Relaxed structures from a DFT study of gaseous NHCl2; name: dichloroamine

They can include metastable forms and fragments. An ion may have rearranged or come apart. Learned potentials proposed many of the starting structures.

The neutral form of NHCl2 (2 Cl, 1 H and 1 N atoms, singlet), relaxed in ωB97X-D3(BJ):
4
pbc="F F F"
N -0.277 -0.131 -0.336
H 0.552 -0.621 -0.667
Cl 0.238 1.52 -0.254
Cl -0.513 -0.767 1.257

The cation of NHCl2 (2 Cl, 1 H and 1 N atoms, charge +1, doublet), relaxed in ωB97X-D3(BJ):
4
pbc="F F F"
N 0.05 -0.074 -0.093
H 0.452 -0.663 -0.828
Cl 0.192 1.533 -0.231
Cl -0.694 -0.796 1.152

The anion of NHCl2 (2 Cl, 1 H and 1 N atoms, charge -1, doublet), relaxed in ωB97X-D3(BJ):
4
pbc="F F F"
N -0.872 -0.325 0.46
H -0.253 0.307 -0.114
Cl 0.963 1.58 -1.261
Cl 0.163 -1.562 0.914
